Relaxed surfaces of ScOsSi (P-62m)

Miller indices refer to the conventional cell with roughly a = 6.9 Å, c = 3.4 Å. A slab's termination, or an adsorbate's site, needn't be the most stable one. Unless it was free, the lattice is the bulk crystal's, which may come from another functional.

A (11-21) slab (9 Os, 9 Sc and 9 Si atoms), relaxed in RPBE with the first 9 atoms held:
27
Lattice="7.73 0 0 -1.6199 7.5584 0 0 0 20.9733" pbc="T T F"
Os 0.705 0.872 9.899
Si 2.245 2.777 9.879
Sc 4.996 6.18 10.354
Os 4.577 3.233 10.477
Os 2.202 5.153 10.477
Sc 3.499 0.481 10.857
Sc -0.263 3.522 10.857
Si 6.11 1.184 11.094
Si -0.123 6.222 11.094
Si 0.798 0.987 7.322
Os 5.372 6.646 7.728
Sc 3.385 4.187 7.895
Os 3.059 1.279 8.22
Os 0.61 3.259 8.22
Sc 6.041 1.651 8.375
Si 6.086 4.38 8.423
Sc 0.348 6.253 8.375
Si 3.007 6.868 8.423
Os 2.222 2.749 12.352
Si 3.752 4.642 12.461
Os 6.158 5.014 12.663
Os 3.612 7.072 12.663
Sc 0.298 0.369 12.97
Sc 5.085 2.387 13.283
Sc 1.269 5.473 13.283
Si 3.055 0.63 13.478
Si -0.024 3.119 13.478

A (11-21) slab (9 Os, 9 Sc and 9 Si atoms), relaxed in RPBE with the first 14 atoms held:
27
Lattice="7.73 0 0 -1.6199 7.5584 0 0 0 20.9733" pbc="T T F"
Si 0.798 0.987 6.072
Os 5.372 6.646 6.478
Sc 3.385 4.187 6.645
Os 3.059 1.279 6.97
Os 0.61 3.259 6.97
Sc 6.041 1.651 7.125
Sc 0.348 6.253 7.125
Si 6.086 4.38 7.173
Si 3.007 6.868 7.173
Os 0.705 0.872 8.649
Si 2.245 2.777 8.629
Sc 4.996 6.18 9.104
Os 4.577 3.233 9.227
Os 2.202 5.153 9.227
Sc 3.599 0.506 9.493
Sc -0.259 3.625 9.493
Si 6.233 1.247 9.924
Si -0.087 6.356 9.924
Os 2.21 2.734 11.079
Si 3.749 4.638 11.206
Os 6.158 5.027 11.396
Os 3.625 7.075 11.396
Sc 0.269 0.333 11.831
Sc 5.045 2.382 12.031
Sc 1.271 5.432 12.031
Si 3.031 0.585 12.118
Si -0.063 3.087 12.118

A (11-21) slab (9 Os, 9 Sc and 9 Si atoms), relaxed in RPBE with the first 15 atoms held:
27
Lattice="7.73 0 0 -1.6199 7.5584 0 0 0 20.9733" pbc="T T F"
Si 3.055 0.63 6.245
Si -0.024 3.119 6.245
Sc 5.085 2.387 6.44
Sc 1.269 5.473 6.44
Sc 0.298 0.369 6.754
Os 6.158 5.014 7.06
Os 3.612 7.072 7.06
Si 3.752 4.642 7.262
Os 2.222 2.749 7.371
Si 6.11 1.184 8.629
Si -0.123 6.222 8.629
Sc 3.499 0.481 8.867
Sc -0.263 3.522 8.867
Os 4.577 3.233 9.246
Os 2.202 5.153 9.246
Sc 4.941 6.112 9.413
Os 0.641 0.793 9.722
Si 2.227 2.755 9.749
Si 6.075 4.353 11.327
Si 2.983 6.852 11.327
Os 3.035 1.276 11.44
Sc 6.007 1.636 11.352
Os 0.612 3.235 11.44
Sc 0.341 6.217 11.352
Sc 3.353 4.147 11.803
Os 5.363 6.635 11.99
Si 0.785 0.97 12.329

A (11-21) slab with N added as an adsorbate (1 N, 9 Os, 9 Sc and 9 Si atoms), relaxed in RPBE with the first 15 atoms held:
28
Lattice="7.73 0 0 -1.6199 7.5584 0 0 0 20.9733" pbc="T T F"
Si 3.055 0.63 6.245
Si -0.024 3.119 6.245
Sc 5.085 2.387 6.44
Sc 1.269 5.473 6.44
Sc 0.298 0.369 6.754
Os 6.158 5.014 7.06
Os 3.612 7.072 7.06
Si 3.752 4.642 7.262
Os 2.222 2.749 7.371
Si 6.11 1.184 8.629
Si -0.123 6.222 8.629
Sc 3.499 0.481 8.867
Sc -0.263 3.522 8.867
Os 4.577 3.233 9.246
Os 2.202 5.153 9.246
Sc 4.923 6.122 9.433
Os 0.622 0.851 9.72
Si 2.277 2.724 9.734
Si 6.184 4.403 11.289
Sc 0.264 6.375 11.346
Sc 5.996 1.686 11.355
Os 0.763 3.406 11.402
Os 3.079 1.278 11.454
N 1.946 5.206 11.629
Si 2.943 6.796 11.555
Sc 3.608 4.043 11.905
Os 5.336 6.729 11.982
Si 0.777 1.133 12.293

A (11-21) slab with N added as an adsorbate (1 N, 9 Os, 9 Sc and 9 Si atoms), relaxed in RPBE with the first 15 atoms held:
28
Lattice="7.73 0 0 -1.6199 7.5584 0 0 0 20.9733" pbc="T T F"
Si 3.055 0.63 6.245
Si -0.024 3.119 6.245
Sc 5.085 2.387 6.44
Sc 1.269 5.473 6.44
Sc 0.298 0.369 6.754
Os 6.158 5.014 7.06
Os 3.612 7.072 7.06
Si 3.752 4.642 7.262
Os 2.222 2.749 7.371
Si 6.11 1.184 8.629
Si -0.123 6.222 8.629
Sc 3.499 0.481 8.867
Sc -0.263 3.522 8.867
Os 4.577 3.233 9.246
Os 2.202 5.153 9.246
Sc 4.93 6.12 9.384
Os 0.639 0.775 9.721
Si 2.238 2.763 9.761
Si 6.069 4.301 11.228
Sc 5.972 1.606 11.348
Si 2.867 6.831 11.262
Os 2.993 1.248 11.447
Os 0.595 3.16 11.449
Sc 0.309 6.134 11.383
Sc 3.33 4.109 11.942
Os 5.28 6.538 12.013
Si 0.761 0.883 12.285
N 3.603 5.991 12.757

A (11-21) slab with N added as an adsorbate (1 N, 9 Os, 9 Sc and 9 Si atoms), relaxed in RPBE with the first 14 atoms held:
28
Lattice="7.73 0 0 -1.6199 7.5584 0 0 0 20.9733" pbc="T T F"
Si 0.798 0.987 6.072
Os 5.372 6.646 6.478
Sc 3.385 4.187 6.645
Os 3.059 1.279 6.97
Os 0.61 3.259 6.97
Sc 6.041 1.651 7.125
Sc 0.348 6.253 7.125
Si 6.086 4.38 7.173
Si 3.007 6.868 7.173
Os 0.705 0.872 8.649
Si 2.245 2.777 8.629
Sc 4.996 6.18 9.104
Os 4.577 3.233 9.227
Os 2.202 5.153 9.227
Sc 3.585 0.513 9.501
Sc -0.248 3.627 9.544
Si 6.194 1.229 9.881
Si -0.104 6.388 9.954
Os 2.185 2.744 11.064
Si 3.78 4.586 11.212
Os 3.621 7.036 11.345
Os 6.183 5.042 11.422
Sc 0.249 0.454 11.981
Sc 1.316 5.539 12.045
Si 3.047 0.653 12.129
Sc 5.199 2.353 12.218
Si 0.067 3.212 12.278
N 6.988 1.908 13.075
